Relaxed structures from a DFT study of atomic H adsorbed on Rh(111) precovered with 4.0 NH per nm²

They can include metastable forms and reference structures, such as a clean host or a free molecule. Learned potentials proposed many of the starting structures, and made any amorphous part.

A slab (H5N4Rh64), relaxed in rev-vdW-DF2 with the first 32 atoms held:
73
Lattice="10.7803 0 0 -5.3901 9.336 0 0 0 22.5" pbc="T T F"
Rh 0 1.556 6
Rh 2.695 1.556 6
Rh 5.39 1.556 6
Rh 8.085 1.556 6
Rh -1.347 3.89 6
Rh 1.347 3.89 6
Rh 4.043 3.89 6
Rh 6.738 3.89 6
Rh -2.695 6.224 6
Rh 0 6.224 6
Rh 2.695 6.224 6
Rh 5.39 6.224 6
Rh -4.043 8.558 6
Rh -1.348 8.558 6
Rh 1.348 8.558 6
Rh 4.043 8.558 6
Rh 1.347 0.778 8.2
Rh 4.043 0.778 8.2
Rh 6.738 0.778 8.2
Rh 9.433 0.778 8.2
Rh 0 3.112 8.2
Rh 2.695 3.112 8.2
Rh 5.39 3.112 8.2
Rh 8.085 3.112 8.2
Rh -1.347 5.446 8.2
Rh 1.347 5.446 8.2
Rh 4.043 5.446 8.2
Rh 6.738 5.446 8.2
Rh -2.695 7.78 8.2
Rh 0 7.78 8.2
Rh 2.695 7.78 8.2
Rh 5.39 7.78 8.2
Rh -0.001 0.004 10.344
Rh -2.695 4.67 10.347
Rh 2.689 4.667 10.344
Rh 2.689 0 10.366
Rh 5.383 0.006 10.37
Rh 8.087 0.007 10.357
Rh -1.345 2.336 10.384
Rh 1.356 2.328 10.396
Rh 4.036 2.34 10.359
Rh 6.745 2.335 10.372
Rh 0 4.667 10.385
Rh 5.389 4.673 10.376
Rh -1.343 7 10.384
Rh 1.34 6.997 10.362
Rh 4.05 6.997 10.382
Rh 6.735 7 10.374
Rh 8.029 1.533 12.511
Rh -0.009 6.247 12.531
Rh 5.387 6.225 12.496
Rh 2.708 1.55 12.597
Rh -0.005 1.597 12.629
Rh 5.402 1.583 12.63
Rh -1.333 3.873 12.634
Rh 1.306 3.865 12.624
Rh 4.047 3.917 12.626
Rh 6.69 3.862 12.616
Rh -2.711 6.27 12.615
Rh 2.688 6.266 12.631
Rh -4.067 8.536 12.622
Rh 1.406 8.546 12.565
Rh 3.995 8.549 12.627
Rh -1.374 8.56 12.677
H 0.032 7.735 13.569
N 10.747 0.009 13.807
N 4.041 0.827 13.848
N 2.666 4.687 13.804
N 8.056 4.679 13.787
H 2.673 4.7 14.831
H 8.045 4.685 14.814
H 5.351 9.332 14.834
H 4.05 0.843 14.874

A slab (H5N4Rh64), relaxed in rev-vdW-DF2 with the first 32 atoms held:
73
Lattice="10.7803 0 0 -5.3901 9.336 0 0 0 22.5" pbc="T T F"
Rh 0 1.556 6
Rh 2.695 1.556 6
Rh 5.39 1.556 6
Rh 8.085 1.556 6
Rh -1.347 3.89 6
Rh 1.347 3.89 6
Rh 4.043 3.89 6
Rh 6.738 3.89 6
Rh -2.695 6.224 6
Rh 0 6.224 6
Rh 2.695 6.224 6
Rh 5.39 6.224 6
Rh -4.043 8.558 6
Rh -1.348 8.558 6
Rh 1.348 8.558 6
Rh 4.043 8.558 6
Rh 1.347 0.778 8.2
Rh 4.043 0.778 8.2
Rh 6.738 0.778 8.2
Rh 9.433 0.778 8.2
Rh 0 3.112 8.2
Rh 2.695 3.112 8.2
Rh 5.39 3.112 8.2
Rh 8.085 3.112 8.2
Rh -1.347 5.446 8.2
Rh 1.347 5.446 8.2
Rh 4.043 5.446 8.2
Rh 6.738 5.446 8.2
Rh -2.695 7.78 8.2
Rh 0 7.78 8.2
Rh 2.695 7.78 8.2
Rh 5.39 7.78 8.2
Rh 5.392 -0.001 10.348
Rh 2.694 4.678 10.347
Rh 5.381 9.332 10.347
Rh 2.696 0.002 10.379
Rh 1.357 2.329 10.385
Rh 4.041 2.333 10.379
Rh 6.741 2.328 10.371
Rh 9.426 2.325 10.356
Rh 0.004 4.678 10.356
Rh 5.381 4.672 10.362
Rh 8.077 4.673 10.363
Rh -1.34 7.002 10.371
Rh 1.353 7.008 10.395
Rh 4.047 7 10.405
Rh 6.73 7.009 10.362
Rh 2.692 9.328 10.395
Rh 2.693 1.557 12.499
Rh 8.076 1.629 12.513
Rh -1.305 3.865 12.538
Rh -0.068 6.196 12.513
Rh -0.022 1.604 12.629
Rh 5.391 1.608 12.616
Rh 1.295 3.885 12.629
Rh 4.022 3.87 12.626
Rh 6.735 3.87 12.632
Rh -2.679 6.237 12.632
Rh 2.692 6.234 12.647
Rh 5.424 6.205 12.597
Rh -1.392 8.531 12.616
Rh -4.036 8.585 12.626
Rh 4.033 8.555 12.647
Rh 1.332 8.567 12.657
H 2.668 7.796 13.669
N 0.01 0.043 13.823
N 5.323 0.039 13.811
N 2.663 4.638 13.824
N 6.757 5.435 13.839
H 0.036 0.066 14.85
H 5.295 0.055 14.838
H 2.656 4.604 14.85
H 6.743 5.443 14.865

A slab (H5N4Rh64), relaxed in rev-vdW-DF2 with the first 32 atoms held:
73
Lattice="10.7803 0 0 -5.3901 9.336 0 0 0 22.5" pbc="T T F"
Rh 0 1.556 6
Rh 2.695 1.556 6
Rh 5.39 1.556 6
Rh 8.085 1.556 6
Rh -1.347 3.89 6
Rh 1.347 3.89 6
Rh 4.043 3.89 6
Rh 6.738 3.89 6
Rh -2.695 6.224 6
Rh 0 6.224 6
Rh 2.695 6.224 6
Rh 5.39 6.224 6
Rh -4.043 8.558 6
Rh -1.348 8.558 6
Rh 1.348 8.558 6
Rh 4.043 8.558 6
Rh 1.347 0.778 8.2
Rh 4.043 0.778 8.2
Rh 6.738 0.778 8.2
Rh 9.433 0.778 8.2
Rh 0 3.112 8.2
Rh 2.695 3.112 8.2
Rh 5.39 3.112 8.2
Rh 8.085 3.112 8.2
Rh -1.347 5.446 8.2
Rh 1.347 5.446 8.2
Rh 4.043 5.446 8.2
Rh 6.738 5.446 8.2
Rh -2.695 7.78 8.2
Rh 0 7.78 8.2
Rh 2.695 7.78 8.2
Rh 5.39 7.78 8.2
Rh 2.695 0 10.331
Rh -1.349 2.339 10.335
Rh 5.39 4.668 10.331
Rh 1.343 7.001 10.335
Rh 0.003 0.005 10.374
Rh 1.344 2.331 10.371
Rh 4.051 2.329 10.398
Rh 6.741 2.339 10.374
Rh -2.695 4.666 10.383
Rh 0.005 4.665 10.405
Rh 2.696 4.673 10.371
Rh -4.028 6.994 10.401
Rh -1.345 7.003 10.383
Rh 4.04 6.997 10.374
Rh -0.002 9.331 10.374
Rh 2.704 9.331 10.398
Rh 5.423 1.538 12.53
Rh 1.388 3.867 12.531
Rh 4.073 8.541 12.533
Rh -0.031 1.575 12.601
Rh 2.669 1.605 12.635
Rh 8.037 1.553 12.629
Rh 3.989 3.889 12.635
Rh 6.689 3.904 12.594
Rh -2.691 6.222 12.55
Rh 2.664 6.242 12.6
Rh 5.366 6.269 12.628
Rh -4.092 8.557 12.628
Rh -1.383 8.595 12.594
Rh 1.327 8.603 12.629
Rh -1.369 3.899 12.654
Rh -0.018 6.239 12.654
H -1.353 5.45 13.644
N 2.659 0.022 13.813
N 9.399 2.307 13.833
N 5.354 4.69 13.813
N 1.355 7.046 13.833
H 2.67 0.013 14.84
H 5.367 4.684 14.84
H 9.409 2.275 14.859
H 1.388 7.053 14.859

A slab (H5N4Rh64), relaxed in rev-vdW-DF2 with the first 32 atoms held:
73
Lattice="10.7803 0 0 -5.3901 9.336 0 0 0 22.5" pbc="T T F"
Rh 0 1.556 6
Rh 2.695 1.556 6
Rh 5.39 1.556 6
Rh 8.085 1.556 6
Rh -1.347 3.89 6
Rh 1.347 3.89 6
Rh 4.043 3.89 6
Rh 6.738 3.89 6
Rh -2.695 6.224 6
Rh 0 6.224 6
Rh 2.695 6.224 6
Rh 5.39 6.224 6
Rh -4.043 8.558 6
Rh -1.348 8.558 6
Rh 1.348 8.558 6
Rh 4.043 8.558 6
Rh 1.347 0.778 8.2
Rh 4.043 0.778 8.2
Rh 6.738 0.778 8.2
Rh 9.433 0.778 8.2
Rh 0 3.112 8.2
Rh 2.695 3.112 8.2
Rh 5.39 3.112 8.2
Rh 8.085 3.112 8.2
Rh -1.347 5.446 8.2
Rh 1.347 5.446 8.2
Rh 4.043 5.446 8.2
Rh 6.738 5.446 8.2
Rh -2.695 7.78 8.2
Rh 0 7.78 8.2
Rh 2.695 7.78 8.2
Rh 5.39 7.78 8.2
Rh 0.001 0.004 10.343
Rh 4.036 2.337 10.33
Rh -2.695 4.67 10.337
Rh 2.691 0.008 10.383
Rh 5.379 0.001 10.375
Rh 8.089 0.003 10.362
Rh -1.347 2.332 10.385
Rh 1.357 2.332 10.399
Rh 6.737 2.341 10.374
Rh -0.003 4.667 10.364
Rh 2.69 4.663 10.369
Rh 5.394 4.665 10.372
Rh -1.346 6.994 10.382
Rh 1.347 7.001 10.363
Rh 4.052 6.998 10.375
Rh 6.736 7.001 10.387
Rh 8.05 1.537 12.516
Rh 5.334 6.208 12.518
Rh 0 1.606 12.623
Rh 2.704 1.572 12.593
Rh 5.419 1.556 12.621
Rh -1.368 3.869 12.627
Rh 1.297 3.898 12.617
Rh 4.074 3.911 12.628
Rh 6.736 3.904 12.604
Rh 2.721 6.229 12.631
Rh -2.702 6.259 12.629
Rh -1.384 8.529 12.556
Rh 3.992 8.535 12.613
Rh -4.026 8.554 12.622
Rh 1.354 8.625 12.566
Rh 0.02 6.237 12.667
H -0.019 7.837 13.575
N 10.75 0.004 13.783
N 4.058 2.336 13.808
N 8.07 4.686 13.818
N 1.388 5.431 13.852
H 4.064 2.336 14.836
H 8.051 4.673 14.845
H 5.353 9.329 14.81
H 1.394 5.452 14.878
